Relaxed structures from a DFT study of the aqueous equilibrium [In(C10H12N2O8)(H2O)2]⁻ ⇌ [In(C10H12N2O8)(OH)]²⁻ + H2O + H⁺; ligand, in any protonation state: ethylenediaminetetraacetate

They can include metastable forms and fragments. Learned potentials proposed many of the starting structures.

A dissolved species (10 C, 14 H, 1 In, 2 N and 9 O atoms, charge -1, singlet), relaxed in B3LYP-D4 in a continuum of water:
36
pbc="F F F"
In -0.137 -1.207 0.311
O 2.808 -0.814 -2.676
C 2.089 -0.733 -1.669
O 1.105 -1.527 -1.438
C 2.441 0.341 -0.634
N 1.425 0.628 0.401
C 2.001 0.599 1.753
C 2.215 -0.825 2.268
O 1.462 -1.739 1.78
O 3.065 -1.02 3.152
C 0.676 1.878 0.138
C -0.329 1.703 -0.987
N -1.318 0.645 -0.679
C -2.317 1.068 0.326
C -2.147 0.518 1.748
O -2.836 1.03 2.642
O -1.341 -0.462 1.95
C -1.956 0.112 -1.893
C -2.46 -1.32 -1.711
O -1.877 -2.035 -0.822
O -3.367 -1.734 -2.452
H 2.71 1.26 -1.177
H 3.362 -0.018 -0.15
H 1.294 1.073 2.45
H 2.949 1.158 1.806
H 0.163 2.164 1.066
H 1.369 2.696 -0.12
H 0.185 1.426 -1.917
H -0.838 2.665 -1.169
H -2.354 2.166 0.393
H -3.317 0.74 0.007
H -2.782 0.754 -2.236
H -1.207 0.071 -2.698
O -0.395 -3.43 0.894
H -0.772 -3.975 0.184
H 0.434 -3.858 1.162

A dissolved species (10 C, 12 H, 1 In, 2 N and 8 O atoms, charge -1, singlet), relaxed in B3LYP-D4 in a continuum of water:
33
pbc="F F F"
In 0.867 -1.004 -0.563
O 0.062 -0.454 -2.513
C -1.2 -0.238 -2.606
O -1.764 0.089 -3.661
C -2.082 -0.407 -1.363
N -1.381 -0.644 -0.08
C -1.79 -1.91 0.556
C -1.112 -3.146 -0.058
O 0.045 -2.995 -0.614
O -1.675 -4.242 0.048
C -1.412 0.534 0.826
C -0.44 1.623 0.372
N 0.963 1.135 0.351
C 1.844 1.857 -0.585
C 2.98 0.986 -1.146
O 2.789 -0.291 -1.223
O 4.009 1.542 -1.546
C 1.555 1.017 1.704
C 1.732 -0.404 2.253
O 1.526 -1.405 1.475
O 2.092 -0.515 3.434
H -2.749 -1.255 -1.577
H -2.721 0.485 -1.287
H -1.481 -1.891 1.612
H -2.881 -2.047 0.526
H -1.152 0.19 1.835
H -2.428 0.957 0.871
H -0.695 1.961 -0.642
H -0.535 2.49 1.045
H 1.25 2.173 -1.456
H 2.276 2.758 -0.126
H 2.558 1.468 1.705
H 0.954 1.582 2.432

A dissolved species (10 C, 14 H, 1 In, 2 N and 9 O atoms, charge -1, singlet), relaxed in B3LYP-D4 in a continuum of water:
36
pbc="F F F"
In 0.92 -0.471 0.711
O 1.186 0.86 2.487
C 0.556 1.973 2.554
O 0.715 2.809 3.458
C -0.405 2.298 1.41
N -0.917 1.093 0.741
C -1.99 0.442 1.523
C -1.821 -1.051 1.828
O -0.685 -1.612 1.618
O -2.799 -1.648 2.303
C -1.31 1.356 -0.662
C -1.333 0.081 -1.487
N -0.007 -0.578 -1.514
C -0.104 -2.008 -1.843
C 1.058 -2.824 -1.274
O 1.648 -2.357 -0.237
O 1.342 -3.909 -1.807
C 0.96 0.124 -2.386
C 2.017 0.989 -1.689
O 2.207 0.85 -0.426
O 2.676 1.764 -2.397
H -1.221 2.937 1.783
H 0.175 2.887 0.684
H -2.074 0.93 2.506
H -2.963 0.574 1.026
H -2.305 1.829 -0.701
H -0.592 2.071 -1.085
H -1.666 0.32 -2.511
H -2.055 -0.631 -1.066
H -0.175 -2.174 -2.929
H -1.016 -2.417 -1.383
H 1.532 -0.616 -2.965
H 0.433 0.756 -3.117
O 2.665 -1.301 1.984
H 2.597 -1.077 2.927
H 2.749 -2.267 1.934

A dissolved species (10 C, 14 H, 1 In, 2 N and 9 O atoms, charge -1, singlet), relaxed in B3LYP-D4 in a continuum of water:
36
pbc="F F F"
In -1.008 -0.741 0.093
O 0.151 -2.148 -1.075
C 0.863 -1.723 -2.056
O 1.579 -2.461 -2.749
C 0.804 -0.239 -2.436
N 0.178 0.677 -1.459
C -0.843 1.529 -2.086
C -2.163 0.793 -2.318
O -2.415 -0.208 -1.56
O -2.94 1.22 -3.189
C 1.172 1.464 -0.694
C 1.868 0.618 0.36
N 0.903 0.055 1.33
C 1.441 -1.12 2.032
C 0.343 -2.061 2.529
O -0.766 -2.05 1.887
O 0.586 -2.813 3.487
C 0.384 1.068 2.274
C -1.051 1.559 2.045
O -1.812 0.923 1.229
O -1.424 2.545 2.698
H 0.24 -0.206 -3.381
H 1.828 0.089 -2.671
H -0.489 1.961 -3.035
H -1.076 2.363 -1.406
H 1.929 1.891 -1.372
H 0.646 2.303 -0.22
H 2.4 -0.218 -0.114
H 2.621 1.235 0.878
H 2.09 -0.832 2.874
H 2.048 -1.707 1.327
H 1.04 1.951 2.29
H 0.39 0.655 3.294
O -2.834 -2.152 0.214
H -3.032 -2.455 1.115
H -3.653 -1.762 -0.135

A dissolved species (10 C, 16 H, 1 In, 2 N and 10 O atoms, charge -1, singlet), relaxed in B3LYP-D4 in a continuum of water:
39
pbc="F F F"
In -0.77 0.273 -0.774
O -1.46 -1.67 0.097
C -1.53 -1.833 1.363
O -1.919 -2.88 1.909
C -1.171 -0.644 2.256
N -0.3 0.365 1.629
C -0.668 1.723 2.048
C -1.892 2.252 1.298
O -2.155 1.734 0.155
O -2.548 3.176 1.806
C 1.134 0.071 1.834
C 1.625 -1.063 0.943
N 1.431 -0.771 -0.493
C 2.414 0.201 -1.002
C 1.992 1.667 -0.89
O 0.742 1.923 -0.813
O 2.879 2.538 -0.932
C 1.397 -1.982 -1.321
C 0.591 -1.788 -2.607
O -0.296 -0.862 -2.615
O 0.802 -2.551 -3.563
H -2.134 -0.178 2.514
H -0.73 -1.018 3.194
H -0.852 1.785 3.132
H 0.159 2.408 1.812
H 1.704 0.988 1.635
H 1.323 -0.202 2.886
H 2.692 -1.239 1.158
H 1.093 -1.993 1.18
H 3.391 0.069 -0.51
H 2.568 0.029 -2.078
H 0.898 -2.786 -0.761
H 2.409 -2.335 -1.577
O -2.972 -0.254 -1.686
O -1.3 1.792 -2.617
H -3.203 -1.08 -1.228
H -3.601 0.403 -1.346
H -1.177 1.308 -3.449
H -0.564 2.426 -2.585

A dissolved species (10 C, 16 H, 1 In, 2 N and 10 O atoms, charge -1, singlet), relaxed in B3LYP-D4 in a continuum of water:
39
pbc="F F F"
In -0.767 0.279 -0.77
O -1.493 -1.641 0.106
C -1.55 -1.81 1.373
O -1.953 -2.853 1.916
C -1.157 -0.635 2.269
N -0.279 0.365 1.638
C -0.633 1.727 2.053
C -1.863 2.256 1.314
O -2.15 1.722 0.184
O -2.504 3.194 1.818
C 1.152 0.058 1.84
C 1.623 -1.086 0.952
N 1.43 -0.791 -0.483
C 2.423 0.17 -0.992
C 2.01 1.639 -0.902
O 0.76 1.905 -0.837
O 2.901 2.504 -0.948
C 1.379 -2 -1.312
C 0.586 -1.785 -2.603
O -0.271 -0.832 -2.619
O 0.781 -2.556 -3.557
H -2.108 -0.156 2.548
H -0.709 -1.025 3.197
H -0.804 1.798 3.139
H 0.195 2.406 1.802
H 1.732 0.967 1.633
H 1.342 -0.212 2.892
H 2.688 -1.28 1.164
H 1.077 -2.007 1.191
H 3.394 0.039 -0.487
H 2.591 -0.016 -2.064
H 0.859 -2.795 -0.758
H 2.385 -2.374 -1.563
O -2.961 -0.256 -1.724
O -1.326 1.837 -2.585
H -2.866 -0.467 -2.667
H -3.162 -1.107 -1.3
H -0.616 2.496 -2.501
H -2.137 2.32 -2.358

A dissolved species with 12 outer waters (10 C, 38 H, 1 In, 2 N and 21 O atoms, charge -1, singlet), relaxed in B3LYP-D4 in a continuum of water:
72
pbc="F F F"
In -0.282 0.712 -0.399
O 1.176 -0.48 -1.506
C 1.739 0.025 -2.543
O 2.329 -0.658 -3.397
C 1.732 1.54 -2.743
N 0.866 2.321 -1.837
C -0.212 2.993 -2.577
C -1.285 1.997 -3.011
O -1.417 0.945 -2.305
O -1.999 2.259 -4.001
C 1.623 3.236 -0.957
C 2.339 2.47 0.145
N 1.399 1.72 1.011
C 2.067 0.624 1.729
C 1.119 -0.524 2.056
O 0.099 -0.678 1.307
O 1.404 -1.288 3.001
C 0.662 2.603 1.937
C -0.707 3.077 1.448
O -1.299 2.405 0.535
O -1.213 4.071 1.999
H 1.454 1.726 -3.79
H 2.78 1.861 -2.641
H 0.168 3.54 -3.454
H -0.706 3.718 -1.913
H 2.37 3.805 -1.536
H 0.92 3.966 -0.535
H 3.036 1.746 -0.296
H 2.932 3.176 0.749
H 2.558 0.974 2.65
H 2.845 0.192 1.081
H 1.269 3.482 2.203
H 0.457 2.06 2.872
O -2.201 -0.399 -0.121
H -2.345 -0.926 0.704
H -2.591 -0.878 -0.896
O -2.43 0.979 3.45
H -2.56 0.09 3.05
H -2.164 0.797 4.363
O 2.333 -2.843 -0.44
H 2.075 -1.961 -0.782
H 1.481 -3.17 -0.063
O 0.048 5.554 3.942
H 0.499 6.271 3.473
H -0.367 5.012 3.228
O -3.202 -1.622 -2.322
H -4.01 -2.144 -2.204
H -3.402 -0.98 -3.053
O -0.683 -5.145 2.404
H -0.509 -4.564 1.62
H 0.132 -5.654 2.528
O -2.705 -1.549 2.285
H -3.55 -1.999 2.432
H -2.032 -2.04 2.834
O -3.715 0.135 -4.353
H -3.132 0.93 -4.235
H -4.62 0.48 -4.323
O 1.482 -3.3 -3.194
H 1.772 -2.372 -3.361
H 1.847 -3.464 -2.302
O -0.823 -2.747 3.814
H -0.004 -2.276 3.528
H -0.736 -3.651 3.436
O -0.224 -3.34 0.448
H -0.628 -3.338 -0.459
H -0.277 -2.419 0.782
O 3.754 -2.664 1.958
H 3.314 -2.721 1.078
H 3.086 -2.213 2.506
O -1.109 -3.457 -2.105
H -0.28 -3.282 -2.605
H -1.749 -2.747 -2.327

A dissolved species with 12 outer waters (10 C, 40 H, 1 In, 2 N and 22 O atoms, charge -1, singlet), relaxed in B3LYP-D4 in a continuum of water:
75
pbc="F F F"
In -0.299 -0.132 0.228
O -1.067 -2.04 1.194
C -1.329 -2.08 2.442
O -1.842 -3.055 3.025
C -1.038 -0.827 3.261
N -0.006 0.045 2.68
C -0.244 1.452 3.023
C -1.25 2.124 2.097
O -1.557 1.545 1.01
O -1.696 3.246 2.434
C 1.363 -0.394 3.03
C 1.843 -1.58 2.203
N 1.818 -1.31 0.75
C 2.912 -0.417 0.332
C 2.57 1.065 0.397
O 1.351 1.402 0.404
O 3.518 1.888 0.386
C 1.811 -2.539 -0.049
C 1.169 -2.322 -1.415
O 0.261 -1.427 -1.504
O 1.53 -3.031 -2.374
H -1.992 -0.278 3.304
H -0.781 -1.119 4.292
H -0.581 1.572 4.066
H 0.692 2.017 2.917
H 2.039 0.458 2.895
H 1.412 -0.674 4.096
H 2.869 -1.829 2.526
H 1.226 -2.465 2.397
H 3.827 -0.606 0.918
H 3.16 -0.61 -0.723
H 1.204 -3.299 0.462
H 2.823 -2.952 -0.182
O -2.467 -0.53 -0.602
O -0.384 1.293 -1.639
H -2.641 -1.429 -0.976
H -2.719 0.078 -1.323
H -0.249 2.254 -1.444
H -1.181 1.227 -2.22
O -2.545 -5.448 1.924
H -3.513 -5.471 1.87
H -2.33 -4.566 2.325
O 2.837 3.343 -1.954
H 2.664 2.546 -2.499
H 3.161 2.973 -1.104
O 1.62 -1.416 -4.624
H 1.552 -2.053 -3.874
H 0.71 -1.35 -4.953
O -1.442 -1.595 -3.701
H -2.093 -2.162 -3.234
H -0.738 -1.491 -3.019
O -1.293 -4.34 -0.302
H -1.119 -3.522 0.221
H -1.766 -4.905 0.348
O 0.266 3.924 -1.265
H -0.12 4.52 -1.925
H 1.213 3.795 -1.543
O 1.927 0.981 -3.173
H 1.875 0.161 -3.714
H 1.097 0.994 -2.648
O 0.319 4.996 1.29
H -0.37 4.505 1.777
H 0.263 4.642 0.372
O 2.875 4.114 2.016
H 3.068 3.369 1.408
H 1.965 4.406 1.777
O -2.582 0.778 -3.117
H -2.222 -0.061 -3.511
H -2.881 1.336 -3.85
O -3.195 4.395 0.406
H -3.285 3.705 -0.267
H -2.673 3.964 1.125
O -2.992 -2.938 -1.821
H -3.899 -3.273 -1.774
H -2.428 -3.576 -1.303

A dissolved species (10 C, 13 H, 1 In, 2 N and 9 O atoms, charge -2, singlet), relaxed in B3LYP-D4 in a continuum of water:
35
pbc="F F F"
In -0.812 1.022 -0.606
O 0.458 1.54 -2.469
C 1.59 0.973 -2.615
O 2.467 1.333 -3.425
C 1.894 -0.217 -1.7
N 0.667 -0.817 -1.162
C -0.031 -1.609 -2.187
C -1.547 -1.65 -1.986
O -2.081 -0.67 -1.362
O -2.185 -2.599 -2.476
C 0.9 -1.623 0.054
C 1.09 -0.755 1.286
N -0.067 0.133 1.524
C 0.326 1.296 2.335
C 0.962 2.416 1.511
O 0.635 2.492 0.277
O 1.719 3.219 2.085
C -1.214 -0.565 2.12
C -2.522 0.203 1.907
O -2.547 1.048 0.954
O -3.486 -0.059 2.653
H 2.501 -0.96 -2.244
H 2.508 0.169 -0.873
H 0.129 -1.151 -3.175
H 0.366 -2.635 -2.235
H 1.785 -2.269 -0.077
H 0.036 -2.288 0.188
H 1.98 -0.122 1.168
H 1.267 -1.399 2.164
H 1.008 1 3.149
H -0.567 1.736 2.803
H -1.34 -1.544 1.636
H -1.06 -0.744 3.196
O -2.011 2.513 -1.477
H -2.815 2.582 -0.943

A dissolved species with 12 outer waters (10 C, 37 H, 1 In, 2 N and 21 O atoms, charge -2, singlet), relaxed in B3LYP-D4 in a continuum of water:
71
pbc="F F F"
In -1.006 0.202 0.426
O 0.461 0.776 -1.231
C 1.614 0.266 -1.228
O 2.588 0.746 -1.869
C 1.841 -0.976 -0.374
N 0.566 -1.598 0.008
C 0.002 -2.377 -1.106
C -1.522 -2.451 -1.075
O -2.14 -1.519 -0.455
O -2.096 -3.371 -1.686
C 0.665 -2.422 1.232
C 0.718 -1.569 2.489
N -0.457 -0.678 2.61
C -0.146 0.48 3.465
C 0.549 1.604 2.703
O 0.255 1.733 1.464
O 1.326 2.36 3.313
C -1.664 -1.373 3.08
C -2.936 -0.609 2.712
O -2.861 0.234 1.76
O -3.983 -0.875 3.338
H 2.496 -1.683 -0.907
H 2.381 -0.648 0.525
H 0.257 -1.893 -2.061
H 0.422 -3.395 -1.134
H 1.56 -3.065 1.19
H -0.209 -3.087 1.26
H 1.617 -0.939 2.48
H 0.794 -2.225 3.372
H 0.464 0.183 4.331
H -1.08 0.913 3.852
H -1.736 -2.356 2.592
H -1.634 -1.544 4.168
O -2.124 1.593 -0.715
H -2.954 1.812 -0.267
O 4.624 0.002 1.758
H 4.32 0.941 1.879
H 5.415 -0.079 2.312
O 3.236 3.279 -0.655
H 3.069 2.438 -1.122
H 2.332 3.632 -0.456
O 3.781 2.575 1.96
H 3.604 2.832 1.021
H 2.905 2.592 2.401
O -0.758 -5.359 -3.037
H -1.207 -4.646 -2.523
H -0.677 -6.096 -2.414
O -0.883 3.584 -2.075
H -0.2 3.16 -2.635
H -1.35 2.841 -1.606
O -2.676 0.493 -3.082
H -2.5 0.907 -2.186
H -3.279 1.106 -3.526
O 1.234 2.434 -3.636
H 1.822 1.924 -3.029
H 1.822 2.954 -4.203
O -4.846 -1.22 -0.806
H -5.147 -2.009 -1.28
H -3.876 -1.358 -0.679
O 0.739 4.098 0.106
H 0.566 3.289 0.639
H 0.147 3.998 -0.679
O -6.178 -0.727 1.607
H -5.444 -0.722 2.261
H -5.728 -0.911 0.753
O -0.348 0.276 -4.577
H 0.209 1.037 -4.311
H -1.164 0.365 -4.031
O 5.144 -0.037 -1.009
H 4.263 0.208 -1.368
H 5.005 -0.048 -0.036
